Relaxed structures: arsenene on BiTeBr

In the stack, the two sheets are strained by up to about 3% to share a cell.

The stack (As26Bi9Br9Te9), relaxed in r2SCAN+rVV10:
53
Lattice="12.8454 0 0 -6.4227 11.1245 0 0 0 22.4768" pbc="T T F"
Te 2.142 1.236 7
Te 6.419 1.236 7
Te 10.701 1.236 7
Te 0.001 4.946 7.002
Te 4.283 4.948 6.997
Te 8.564 4.942 6.996
Te -2.139 8.649 7.002
Te 2.14 8.654 7.003
Te 6.424 8.651 6.998
Bi 4.29 0.002 8.749
Bi 2.141 3.71 8.744
Bi 10.7 3.713 8.745
Bi 6.423 11.121 8.737
Bi 6.426 3.709 8.754
Bi -4.284 7.419 8.752
Bi -0.003 7.419 8.757
Bi 4.278 7.409 8.753
Bi 2.143 11.12 8.752
Br 0.011 2.483 10.556
Br 4.302 2.461 10.584
Br 8.553 2.49 10.59
Br -2.134 6.189 10.593
Br 2.155 6.189 10.593
Br 6.417 6.174 10.6
Br -4.29 9.862 10.572
Br -0.004 9.883 10.599
Br 4.256 9.895 10.577
As 5.74 0.463 14.082
As 9.217 1.299 14.102
As -0.188 2.155 14.148
As 3.256 3.027 14.11
As 6.728 3.876 14.075
As -2.654 4.718 14.093
As 0.791 5.579 14.093
As 4.262 6.447 14.079
As 7.73 7.31 14.082
As -1.668 8.161 14.08
As 1.799 9.011 14.077
As 5.272 9.874 14.121
As -4.138 10.743 14.127
As 0.317 0.164 15.527
As 3.782 1.038 15.49
As 7.229 1.882 15.459
As 10.671 2.735 15.5
As 1.291 3.604 15.502
As 4.757 4.454 15.463
As 8.209 5.305 15.455
As -1.182 6.163 15.465
As 2.282 7.014 15.457
As 5.752 7.858 15.47
As -3.636 8.726 15.473
As -0.179 9.587 15.454
As 3.275 10.425 15.48
